Relaxed structures from a DFT study of SiMe3(NMe2) adsorbed on TiN(111), with a full layer of NH in the places of the next N

They can include metastable forms and reference structures, such as a clean host or a free molecule. Learned potentials proposed many of the starting structures, and made any amorphous part.

A slab (C5H27N49O12SiTi48), relaxed in r2SCAN+rVV10 with the first 48 atoms held:
142
Lattice="10.3475 0 0 -5.1737 8.9612 0 0 0 31" pbc="T T F"
O 1.725 0 5
O 6.898 0 5
O -0.862 1.494 5
O 4.311 1.494 5
O 1.725 2.987 5
O 6.898 2.987 5
O -0.862 4.481 5
O 4.311 4.481 5
O -3.449 5.974 5
O 1.725 5.974 5
O -0.862 7.468 5
O 4.311 7.468 5
Ti 3.449 0 5.95
Ti 8.623 0 5.95
Ti 0.862 1.494 5.95
Ti 6.036 1.494 5.95
Ti -1.725 2.987 5.95
Ti 3.449 2.987 5.95
Ti 0.862 4.481 5.95
Ti 6.036 4.481 5.95
Ti -1.725 5.974 5.95
Ti 3.449 5.974 5.95
Ti -4.311 7.468 5.95
Ti 0.862 7.468 5.95
N 0 0 7.17
N 5.174 0 7.17
N 2.587 1.494 7.17
N 7.761 1.494 7.17
N 0 2.987 7.17
N 5.174 2.987 7.17
N -2.587 4.481 7.17
N 2.587 4.481 7.17
N 0 5.974 7.17
N 5.174 5.974 7.17
N -2.587 7.468 7.17
N 2.587 7.468 7.17
Ti 1.725 0 8.389
Ti 6.898 0 8.389
Ti -0.862 1.494 8.389
Ti 4.311 1.494 8.389
Ti 1.725 2.987 8.389
Ti 6.898 2.987 8.389
Ti -0.862 4.481 8.389
Ti 4.311 4.481 8.389
Ti -3.449 5.974 8.389
Ti 1.725 5.974 8.389
Ti -0.862 7.468 8.389
Ti 4.311 7.468 8.389
N 3.45 0 9.611
N 8.622 0 9.61
N 0.862 1.494 9.61
N 6.036 1.494 9.611
N -1.724 2.988 9.61
N 3.449 2.987 9.61
N 0.862 4.481 9.611
N 6.037 4.481 9.61
N -1.724 5.975 9.612
N 3.449 5.974 9.611
N -4.311 7.468 9.61
N 0.862 7.468 9.611
Ti 0.001 0 10.83
Ti 2.585 1.497 10.834
Ti 7.763 1.496 10.835
Ti 0.001 2.988 10.836
Ti 5.174 2.99 10.835
Ti -2.586 4.48 10.836
Ti 2.588 4.48 10.834
Ti 0.002 5.977 10.839
Ti 5.174 5.977 10.833
Ti -2.587 7.469 10.835
Ti 2.587 7.468 10.835
Ti 0 8.96 10.838
N 1.725 0.001 12.049
N -0.861 1.495 12.05
N 4.309 1.495 12.049
N -3.449 5.974 12.05
N 4.312 7.468 12.048
N 1.725 2.988 12.052
N 6.9 2.988 12.052
N -0.862 4.481 12.053
N 4.311 4.481 12.051
N 1.723 5.978 12.054
N -0.86 7.469 12.058
N 1.724 8.959 12.051
Ti 3.456 0.003 13.288
Ti 8.627 0.003 13.273
Ti 0.862 1.495 13.28
Ti 6.042 1.5 13.276
Ti -1.723 2.994 13.291
Ti 3.448 2.987 13.287
Ti 0.864 4.482 13.282
Ti 6.039 4.486 13.284
Ti -1.722 5.983 13.283
Ti 3.45 5.973 13.279
Ti -4.314 7.471 13.28
Ti 0.863 7.478 13.31
N 5.174 2.986 14.348
N -0.001 0 14.356
N 5.176 0.005 14.355
N 2.588 1.491 14.358
N 7.762 1.493 14.352
N 0 2.987 14.358
N -2.587 4.484 14.358
N 2.587 4.481 14.357
N 0 5.973 14.361
N 5.173 5.975 14.357
N -2.592 7.469 14.351
N 2.593 7.469 14.355
H 5.173 0.151 15.365
H 2.551 1.447 15.37
H 7.777 1.434 15.364
H 0 2.975 15.373
H 5.162 2.976 15.36
H -2.575 4.504 15.372
H 2.566 4.492 15.371
H -0.008 5.937 15.375
H 5.166 5.961 15.371
H -2.635 7.466 15.364
H 2.641 7.461 15.368
H 5.164 8.95 15.37
H 6.83 2.873 16.608
H 3.521 2.856 16.669
H -1.177 7.745 16.896
H 1.168 7.717 16.896
H 7.277 0.134 17.482
H 3.094 0.18 17.492
N 5.188 0.374 17.552
C 6.741 2.864 17.697
C -1.191 8.53 17.662
C 1.202 8.504 17.659
C 3.666 2.877 17.752
H 6.699 3.904 18.034
H 7.657 2.432 18.108
H 3.743 3.926 18.055
H 2.767 2.473 18.222
Si 5.21 1.961 18.275
H -1.291 8.038 18.643
H 1.297 8.013 18.641
C 5.245 1.865 20.148
H 4.37 1.337 20.538
H 6.134 1.338 20.503
H 5.254 2.861 20.598

A slab (C5H27N49O12SiTi48), relaxed in r2SCAN+rVV10 with the first 48 atoms held:
142
Lattice="10.3475 0 0 -5.1737 8.9612 0 0 0 31" pbc="T T F"
O 1.725 0 5
O 6.898 0 5
O -0.862 1.494 5
O 4.311 1.494 5
O 1.725 2.987 5
O 6.898 2.987 5
O -0.862 4.481 5
O 4.311 4.481 5
O -3.449 5.974 5
O 1.725 5.974 5
O -0.862 7.468 5
O 4.311 7.468 5
Ti 3.449 0 5.95
Ti 8.623 0 5.95
Ti 0.862 1.494 5.95
Ti 6.036 1.494 5.95
Ti -1.725 2.987 5.95
Ti 3.449 2.987 5.95
Ti 0.862 4.481 5.95
Ti 6.036 4.481 5.95
Ti -1.725 5.974 5.95
Ti 3.449 5.974 5.95
Ti -4.311 7.468 5.95
Ti 0.862 7.468 5.95
N 0 0 7.17
N 5.174 0 7.17
N 2.587 1.494 7.17
N 7.761 1.494 7.17
N 0 2.987 7.17
N 5.174 2.987 7.17
N -2.587 4.481 7.17
N 2.587 4.481 7.17
N 0 5.974 7.17
N 5.174 5.974 7.17
N -2.587 7.468 7.17
N 2.587 7.468 7.17
Ti 1.725 0 8.389
Ti 6.898 0 8.389
Ti -0.862 1.494 8.389
Ti 4.311 1.494 8.389
Ti 1.725 2.987 8.389
Ti 6.898 2.987 8.389
Ti -0.862 4.481 8.389
Ti 4.311 4.481 8.389
Ti -3.449 5.974 8.389
Ti 1.725 5.974 8.389
Ti -0.862 7.468 8.389
Ti 4.311 7.468 8.389
N 3.45 0.001 9.61
N 8.622 0.001 9.611
N 0.862 1.494 9.61
N 6.036 1.495 9.611
N -1.725 2.987 9.611
N 3.45 2.988 9.611
N 0.863 4.48 9.611
N 6.036 4.481 9.612
N -1.724 5.973 9.609
N 3.449 5.974 9.611
N -4.313 7.468 9.609
N 0.863 7.468 9.61
Ti 0.001 0 10.833
Ti 5.178 0.001 10.833
Ti 2.585 1.498 10.833
Ti 7.758 1.496 10.838
Ti 0.001 2.986 10.837
Ti 5.174 2.988 10.837
Ti -2.584 4.482 10.836
Ti 2.59 4.48 10.838
Ti -0.001 5.975 10.833
Ti 5.173 5.977 10.836
Ti -2.589 7.465 10.828
Ti 2.585 7.468 10.837
N 1.721 0 12.044
N 4.314 1.498 12.049
N -0.86 7.464 12.044
N 6.896 0.001 12.056
N -0.861 1.494 12.051
N 1.726 2.986 12.056
N 6.898 2.986 12.054
N -0.863 4.481 12.052
N 4.31 4.48 12.054
N -3.449 5.975 12.052
N 1.724 5.976 12.051
N 4.312 7.468 12.052
Ti 3.451 0.004 13.247
Ti 8.627 0.003 13.278
Ti 0.866 1.499 13.293
Ti 6.038 1.492 13.3
Ti -1.724 2.993 13.285
Ti 3.447 2.988 13.3
Ti 0.862 4.486 13.278
Ti 6.037 4.483 13.279
Ti -1.723 5.979 13.287
Ti 3.453 5.978 13.285
Ti -4.308 7.472 13.287
Ti 0.865 7.474 13.292
N -2.583 7.474 14.343
N 0.003 0.001 14.359
N 2.588 1.486 14.352
N 7.766 1.495 14.356
N -0.002 2.989 14.357
N 5.173 2.986 14.363
N -2.587 4.482 14.357
N 2.586 4.486 14.356
N -0.001 5.977 14.359
N 5.175 5.975 14.357
N 2.589 7.467 14.357
N -0.007 8.958 14.352
H 2.642 1.334 15.354
H 7.811 1.486 15.369
H 0.005 2.984 15.371
H 5.19 3.017 15.376
H 2.556 4.521 15.369
H 7.754 4.473 15.371
H 0.004 5.959 15.374
H 5.17 5.965 15.371
H -2.553 7.527 15.354
H 2.582 7.471 15.371
H -0.165 8.927 15.354
H 5.156 8.958 15.373
H 6.096 1.32 16.589
H 3.27 2.956 16.597
H -1.505 6.971 17.034
H -3.584 8.199 17.016
N 3.453 0.027 17.595
H 1.548 0.917 17.551
H -0.023 7.748 17.585
C 6.041 1.408 17.677
C 3.397 2.959 17.683
C -3.165 8.907 17.742
C -1.098 7.685 17.761
H 3.99 3.84 17.946
H 6.527 2.347 17.961
H 6.627 0.597 18.115
H 2.413 3.084 18.141
Si 4.269 1.415 18.27
H -3.476 8.569 18.745
H -1.26 7.257 18.765
C 4.253 1.379 20.146
H 4.754 0.488 20.533
H 3.232 1.381 20.536
H 4.765 2.25 20.564

A slab (C5H27N49O12SiTi48), relaxed in rev-vdW-DF2 with the first 48 atoms held:
142
Lattice="10.362 0 0 -5.181 8.9737 0 0 0 31.0434" pbc="T T F"
O 1.727 0 5.007
O 6.908 0 5.007
O -0.863 1.496 5.007
O 4.317 1.496 5.007
O 1.727 2.991 5.007
O 6.908 2.991 5.007
O -0.863 4.487 5.007
O 4.317 4.487 5.007
O -3.454 5.982 5.007
O 1.727 5.982 5.007
O -0.863 7.479 5.007
O 4.317 7.479 5.007
Ti 3.454 0 5.958
Ti 8.635 0 5.958
Ti 0.863 1.496 5.958
Ti 6.045 1.496 5.958
Ti -1.727 2.991 5.958
Ti 3.454 2.991 5.958
Ti 0.863 4.487 5.958
Ti 6.045 4.487 5.958
Ti -1.727 5.982 5.958
Ti 3.454 5.982 5.958
Ti -4.317 7.479 5.958
Ti 0.863 7.479 5.958
N 0 0 7.18
N 5.181 0 7.18
N 2.591 1.496 7.18
N 7.772 1.496 7.18
N 0 2.991 7.18
N 5.181 2.991 7.18
N -2.591 4.487 7.18
N 2.591 4.487 7.18
N 0 5.982 7.18
N 5.181 5.982 7.18
N -2.591 7.479 7.18
N 2.591 7.479 7.18
Ti 1.727 0 8.401
Ti 6.908 0 8.401
Ti -0.863 1.496 8.401
Ti 4.317 1.496 8.401
Ti 1.727 2.991 8.401
Ti 6.908 2.991 8.401
Ti -0.863 4.487 8.401
Ti 4.317 4.487 8.401
Ti -3.454 5.982 8.401
Ti 1.727 5.982 8.401
Ti -0.863 7.479 8.401
Ti 4.317 7.479 8.401
N 3.454 0 9.624
N 8.636 0.001 9.624
N 0.864 1.495 9.624
N 6.045 1.496 9.623
N -1.726 2.991 9.623
N 3.454 2.992 9.623
N 0.863 4.487 9.623
N 6.045 4.489 9.623
N -1.727 5.983 9.624
N 3.454 5.984 9.624
N -4.317 7.479 9.624
N 0.863 7.479 9.624
Ti 5.184 0.003 10.85
Ti 5.181 2.993 10.845
Ti -2.589 4.486 10.85
Ti 2.592 4.488 10.849
Ti 0.002 0 10.854
Ti 2.591 1.498 10.851
Ti 7.772 1.497 10.851
Ti -0.001 2.993 10.851
Ti 0.002 5.984 10.851
Ti 5.181 5.985 10.851
Ti -2.591 7.481 10.854
Ti 2.59 7.48 10.85
N 6.908 0.001 12.068
N -0.864 1.497 12.068
N 4.318 1.496 12.065
N 1.727 2.992 12.066
N 6.908 2.991 12.065
N -0.864 4.487 12.068
N 4.317 4.488 12.064
N -3.455 5.985 12.067
N 1.727 5.984 12.067
N -0.862 7.48 12.066
N 4.321 7.479 12.07
N -3.454 8.973 12.073
Ti 8.633 0.005 13.296
Ti 0.868 1.496 13.299
Ti 6.046 1.503 13.294
Ti -1.722 2.993 13.304
Ti 3.457 2.998 13.295
Ti 0.867 4.487 13.297
Ti 6.044 4.49 13.288
Ti -1.726 5.982 13.296
Ti 3.451 5.988 13.296
Ti -4.311 7.48 13.322
Ti 0.863 7.485 13.302
Ti -1.729 8.973 13.302
N -0.002 0.002 14.386
N 5.178 0.003 14.382
N 2.594 1.501 14.377
N 7.771 1.498 14.384
N 0.002 2.991 14.384
N 5.181 2.994 14.382
N 2.591 4.489 14.382
N 7.769 4.487 14.377
N -0.001 5.984 14.375
N 5.179 5.979 14.38
N -2.588 7.476 14.383
N 2.589 7.48 14.383
H 5.164 0.041 15.404
H 10.329 0.013 15.41
H 2.608 1.517 15.399
H 7.763 1.488 15.408
H 0.009 2.964 15.408
H 5.178 2.99 15.406
H 2.586 4.48 15.407
H 7.713 4.476 15.398
H 5.154 5.931 15.401
H 0.009 5.971 15.396
H -2.49 7.41 15.407
H 2.603 7.476 15.407
H -1.004 4.664 16.725
H 0.621 7.495 16.759
H 1.959 0.215 16.984
H 5.949 7.147 16.988
H 3.636 0.305 17.573
H 6.699 5.644 17.574
N -2.42 7.354 17.634
C -2.522 8.804 17.748
C -1.011 4.757 17.822
C -3.732 6.728 17.75
C 0.53 7.428 17.854
H -1.866 4.182 18.21
H -0.096 4.275 18.205
H 1.402 6.866 18.228
H 0.601 8.446 18.267
Si -1.046 6.551 18.38
H 2.284 0.163 18.74
H 6.159 6.89 18.744
C -1.166 6.597 20.261
H -2.076 6.092 20.619
H -1.188 7.631 20.638
H -0.304 6.094 20.729

A slab (C5H27N49O12SiTi48), relaxed in vdW-DF2 with the first 48 atoms held:
142
Lattice="10.6041 0 0 -5.3021 9.1834 0 0 0 31.7688" pbc="T T F"
O 1.768 0 5.124
O 7.069 0 5.124
O -0.883 1.531 5.124
O 4.418 1.531 5.124
O 1.768 3.061 5.124
O 7.069 3.061 5.124
O -0.883 4.592 5.124
O 4.418 4.592 5.124
O -3.535 6.122 5.124
O 1.768 6.122 5.124
O -0.883 7.653 5.124
O 4.418 7.653 5.124
Ti 3.534 0 6.098
Ti 8.837 0 6.098
Ti 0.883 1.531 6.098
Ti 6.186 1.531 6.098
Ti -1.768 3.061 6.098
Ti 3.534 3.061 6.098
Ti 0.883 4.592 6.098
Ti 6.186 4.592 6.098
Ti -1.768 6.122 6.098
Ti 3.534 6.122 6.098
Ti -4.418 7.653 6.098
Ti 0.883 7.653 6.098
N 0 0 7.348
N 5.302 0 7.348
N 2.651 1.531 7.348
N 7.953 1.531 7.348
N 0 3.061 7.348
N 5.302 3.061 7.348
N -2.651 4.592 7.348
N 2.651 4.592 7.348
N 0 6.122 7.348
N 5.302 6.122 7.348
N -2.651 7.653 7.348
N 2.651 7.653 7.348
Ti 1.768 0 8.597
Ti 7.069 0 8.597
Ti -0.883 1.531 8.597
Ti 4.418 1.531 8.597
Ti 1.768 3.061 8.597
Ti 7.069 3.061 8.597
Ti -0.883 4.592 8.597
Ti 4.418 4.592 8.597
Ti -3.535 6.122 8.597
Ti 1.768 6.122 8.597
Ti -0.883 7.653 8.597
Ti 4.418 7.653 8.597
N 3.535 0 9.848
N 8.837 0 9.848
N 0.884 1.53 9.848
N 6.186 1.531 9.847
N -1.767 3.061 9.847
N 3.535 3.062 9.847
N 0.884 4.592 9.847
N 6.186 4.593 9.847
N -1.767 6.123 9.848
N 3.535 6.123 9.848
N -4.418 7.654 9.848
N 0.884 7.653 9.847
Ti 0.001 0 11.107
Ti 5.305 0.002 11.102
Ti 2.652 1.533 11.104
Ti 7.954 1.532 11.103
Ti -0.001 3.062 11.103
Ti 5.302 3.063 11.098
Ti -2.65 4.59 11.102
Ti 2.653 4.592 11.102
Ti 0.002 6.124 11.102
Ti 5.302 6.124 11.104
Ti -2.652 7.655 11.106
Ti 2.651 7.655 11.102
N 7.07 0 12.346
N -0.884 1.531 12.347
N 4.418 1.531 12.344
N 1.768 3.061 12.345
N 7.069 3.061 12.344
N -0.884 4.591 12.346
N 4.418 4.592 12.344
N -3.535 6.123 12.346
N 1.768 6.123 12.345
N -0.882 7.654 12.345
N 4.42 7.653 12.349
N 1.767 -0.001 12.351
Ti 3.534 -0.001 13.617
Ti 8.835 0.004 13.613
Ti 0.888 1.531 13.615
Ti 6.187 1.537 13.61
Ti -1.763 3.062 13.619
Ti 3.538 3.067 13.613
Ti 0.887 4.592 13.611
Ti 6.187 4.595 13.606
Ti -1.766 6.122 13.611
Ti 3.533 6.129 13.613
Ti -4.412 7.655 13.633
Ti 0.883 7.659 13.615
N -0.001 0.001 14.7
N 5.3 0.002 14.694
N 2.654 1.534 14.693
N 7.952 1.532 14.697
N 0.001 3.061 14.698
N 5.302 3.063 14.695
N 2.651 4.593 14.696
N 7.951 4.592 14.691
N 0 6.123 14.687
N 5.301 6.12 14.694
N -2.648 7.65 14.694
N 2.649 7.654 14.697
H 5.296 0.029 15.712
H 10.58 0.009 15.719
H 2.662 1.542 15.711
H 7.946 1.526 15.717
H 0.004 3.049 15.717
H 5.302 3.061 15.715
H 2.647 4.588 15.716
H 7.919 4.582 15.709
H 0.013 6.11 15.704
H 5.285 6.09 15.712
H -2.58 7.603 15.713
H 2.652 7.652 15.717
H -1.072 4.854 17.171
H 0.531 7.692 17.186
H 1.956 0.206 17.419
H 6.071 7.316 17.428
H 3.617 0.312 18.01
H 6.831 5.83 18.008
N -2.532 7.55 18.074
C -3.855 6.904 18.185
C -2.652 9.018 18.182
C -1.086 4.947 18.26
C 0.443 7.644 18.275
H -1.934 4.369 18.638
H -0.176 4.472 18.644
H 1.316 7.103 18.655
H 0.501 8.665 18.664
Si -1.137 6.755 18.818
H 2.272 0.162 19.165
H 6.279 7.058 19.171
C -1.238 6.801 20.715
H -2.136 6.293 21.081
H -1.266 7.829 21.089
H -0.374 6.309 21.172
